Relaxed structures from a DFT study of these cases:
- the A step (close-packed, with a square microfacet) on the (111) surface of CoSi2; fluorite structure, unreconstructed, terrace ending in a whole Si-Co-Si layer, one layer high, from the vicinal (112) surface with terraces 8.7 Å wide
- the (112) surface of CoSi2; fluorite structure, unreconstructed, terrace ending in a whole Si-Co-Si layer, vicinal to (111)

They can include metastable forms, forms that only their symmetry keeps from distorting, and reference structures, such as a clean host or a free molecule. Many lattices were held, and may come from another functional.

A slab (15 Co and 32 Si atoms), relaxed in PBEsol:
47
Lattice="3.7571 0 0 0 9.2031 0 0 0 29.4" pbc="T T F"
Si 0 5.354 6.2
Co 1.879 6.127 7.098
Si 1.879 3.888 7.181
Si 1.879 8.387 7.196
Si 0 2.264 8.133
Co 0 0.029 8.158
Si 0 6.923 8.212
Co 1.879 3.042 9.23
Si 1.879 0.741 9.301
Si 1.879 5.369 9.278
Si 0 3.811 10.334
Si 0 8.427 10.338
Co 0 6.114 10.359
Si 1.879 2.273 11.419
Co 1.879 9.17 11.448
Si 1.879 6.879 11.465
Si 0 0.743 12.527
Co 0 3.049 12.493
Si 0 5.364 12.535
Si 1.879 3.823 13.589
Co 1.879 6.119 13.64
Si 1.879 8.425 13.619
Co 0 0 14.7
Si 0 2.303 14.686
Si 0 6.9 14.714
Si 1.879 0.778 15.781
Co 1.879 3.084 15.76
Si 1.879 5.38 15.811
Si 0 3.839 16.865
Co 0 6.154 16.907
Si 0 8.46 16.873
Si 1.879 2.325 17.935
Co 1.879 0.033 17.952
Si 1.879 6.931 17.981
Co 0 3.089 19.041
Si 0 0.776 19.062
Si 0 5.392 19.066
Si 1.879 3.834 20.122
Si 1.879 8.462 20.099
Co 1.879 6.161 20.17
Si 0 2.28 21.188
Co 0 9.175 21.242
Si 0 6.939 21.267
Si 1.879 0.816 22.204
Si 1.879 5.315 22.219
Co 1.879 3.076 22.302
Si 0 3.849 23.2

A slab (11 Co and 24 Si atoms), relaxed in PBEsol:
35
Lattice="3.7571 0 0 0 9.2031 0 0 0 25" pbc="T T F"
Si 0 2.282 6.175
Co 1.879 3.049 7.075
Si 1.879 0.805 7.17
Si 1.879 5.316 7.191
Si 0 8.412 8.121
Si 0 3.857 8.177
Co 0 6.166 8.153
Co 1.879 9.189 9.238
Si 1.879 2.303 9.256
Si 1.879 6.894 9.279
Si 0 0.753 10.326
Co 0 3.055 10.324
Si 0 5.364 10.329
Si 1.879 3.837 11.411
Co 1.879 6.122 11.424
Si 1.879 8.418 11.418
Co 0 0 12.5
Si 0 2.306 12.503
Si 0 6.897 12.497
Si 1.879 0.785 13.582
Co 1.879 3.082 13.576
Si 1.879 5.366 13.589
Si 0 3.839 14.671
Co 0 6.149 14.676
Si 0 8.45 14.674
Si 1.879 2.309 15.721
Si 1.879 6.901 15.744
Co 1.879 0.014 15.762
Co 0 3.037 16.847
Si 0 5.346 16.823
Si 0 0.791 16.879
Si 1.879 3.887 17.809
Si 1.879 8.398 17.83
Co 1.879 6.154 17.925
Si 0 6.921 18.825

A slab (16 Co and 32 Si atoms), relaxed in PBEsol:
48
Lattice="3.7571 0 0 0 9.2031 0 0 0 28.3" pbc="T T F"
Co 2.818 4.617 6.023
Si 2.818 2.364 6.072
Si 2.818 6.883 6.199
Si 0.939 0.8 7.008
Si 0.939 5.353 7.068
Co 0.939 7.729 7.076
Co 2.818 1.557 8.178
Si 2.818 3.855 8.154
Si 2.818 8.472 8.2
Co 0.939 4.593 9.244
Si 0.939 6.892 9.22
Si 0.939 2.28 9.282
Si 2.818 0.759 10.347
Si 2.818 5.354 10.347
Co 2.818 7.644 10.329
Co 0.939 1.509 11.443
Si 0.939 3.819 11.425
Si 0.939 8.416 11.429
Si 2.818 2.285 12.522
Co 2.818 4.583 12.52
Si 2.818 6.894 12.512
Si 0.939 0.762 13.616
Si 0.939 5.36 13.596
Co 0.939 7.663 13.602
Co 2.818 1.54 14.698
Si 2.818 3.843 14.704
Si 2.818 8.441 14.684
Si 0.939 2.309 15.788
Co 0.939 4.62 15.78
Si 0.939 6.918 15.778
Si 2.818 0.787 16.871
Si 2.818 5.384 16.875
Co 2.818 7.694 16.857
Co 0.939 1.559 17.971
Si 0.939 3.849 17.953
Si 0.939 8.444 17.953
Si 2.818 6.923 19.018
Si 2.818 2.311 19.08
Co 2.818 4.61 19.056
Si 0.939 0.731 20.1
Si 0.939 5.348 20.146
Co 0.939 7.646 20.122
Co 2.818 1.474 21.224
Si 2.818 3.85 21.232
Si 2.818 8.403 21.292
Si 0.939 2.321 22.101
Si 0.939 6.839 22.228
Co 0.939 4.586 22.277

A slab (11 Co and 22 Si atoms), relaxed in PBEsol:
33
Lattice="3.7571 0 0 0 9.2031 0 0 0 22.8" pbc="T T F"
Si 1.879 0.802 6.042
Co 1.879 3.053 6.013
Si 1.879 5.324 6.191
Si 0 3.799 7.045
Si 0 8.438 6.984
Co 0 6.162 7.076
Si 1.879 2.296 8.138
Co 1.879 9.2 8.144
Si 1.879 6.92 8.172
Si 0 0.743 9.235
Co 0 3.051 9.224
Si 0 5.348 9.218
Si 1.879 3.831 10.307
Co 1.879 6.121 10.315
Si 1.879 8.435 10.322
Co 0 0 11.4
Si 0 2.293 11.401
Si 0 6.91 11.399
Si 1.879 0.768 12.478
Co 1.879 3.082 12.485
Si 1.879 5.372 12.493
Si 0 3.855 13.582
Co 0 6.153 13.576
Si 0 8.46 13.565
Si 1.879 2.283 14.628
Co 1.879 0.003 14.656
Si 1.879 6.907 14.662
Co 0 3.041 15.724
Si 0 0.765 15.816
Si 0 5.404 15.755
Si 1.879 3.88 16.609
Co 1.879 6.15 16.787
Si 1.879 8.401 16.758

A slab (16 Co and 30 Si atoms), relaxed in PBEsol:
46
Lattice="3.7571 0 0 0 9.2031 0 0 0 28.3" pbc="T T F"
Co 2.818 4.464 6.173
Si 2.818 6.7 6.221
Si 0.939 5.261 7.121
Co 0.939 7.577 7.089
Si 0.939 0.663 7.172
Co 2.818 1.495 8.127
Si 2.818 8.392 8.167
Si 2.818 3.744 8.254
Si 0.939 2.228 9.262
Co 0.939 4.534 9.309
Si 0.939 6.835 9.255
Si 2.818 0.73 10.312
Co 2.818 7.616 10.326
Si 2.818 5.325 10.361
Co 0.939 1.478 11.427
Si 0.939 8.393 11.421
Si 0.939 3.78 11.473
Si 2.818 2.258 12.512
Co 2.818 4.566 12.528
Si 2.818 6.88 12.52
Si 0.939 0.761 13.616
Si 0.939 5.361 13.596
Co 0.939 7.662 13.601
Co 2.818 1.541 14.699
Si 2.818 3.842 14.704
Si 2.818 8.442 14.684
Si 0.939 2.323 15.78
Co 0.939 4.637 15.772
Si 0.939 6.945 15.788
Si 2.818 5.423 16.827
Si 2.818 0.811 16.879
Co 2.818 7.725 16.873
Si 0.939 3.878 17.939
Co 0.939 1.587 17.974
Si 0.939 8.474 17.988
Si 2.818 2.368 19.045
Co 2.818 4.669 18.991
Si 2.818 6.975 19.038
Si 0.939 5.459 20.046
Si 0.939 0.811 20.133
Co 0.939 7.708 20.173
Si 2.818 8.54 21.128
Co 2.818 1.626 21.211
Si 2.818 3.942 21.179
Si 0.939 2.503 22.079
Co 0.939 4.739 22.127

A slab (12 Co and 22 Si atoms), relaxed in PBEsol:
34
Lattice="3.7571 0 0 0 9.2031 0 0 0 23.9" pbc="T T F"
Co 2.818 1.413 6.151
Si 2.818 3.649 6.204
Si 0.939 2.208 7.099
Co 0.939 4.522 7.078
Si 0.939 6.808 7.159
Si 2.818 5.343 8.146
Co 2.818 7.646 8.102
Si 2.818 0.697 8.232
Si 0.939 3.787 9.244
Si 0.939 8.394 9.222
Co 0.939 1.489 9.289
Si 2.818 2.286 10.333
Co 2.818 4.577 10.31
Si 2.818 6.885 10.289
Si 0.939 5.361 11.392
Co 0.939 7.649 11.388
Si 0.939 0.752 11.46
Si 2.818 8.451 12.44
Co 2.818 1.554 12.512
Si 2.818 3.842 12.508
Si 0.939 2.318 13.611
Co 0.939 4.626 13.59
Si 0.939 6.917 13.567
Co 2.818 7.714 14.611
Si 2.818 0.809 14.678
Si 2.818 5.416 14.656
Si 0.939 8.507 15.668
Co 0.939 1.557 15.798
Si 0.939 3.86 15.754
Si 2.818 2.395 16.741
Co 2.818 4.681 16.822
Si 2.818 6.995 16.801
Si 0.939 5.554 17.696
Co 0.939 7.79 17.749
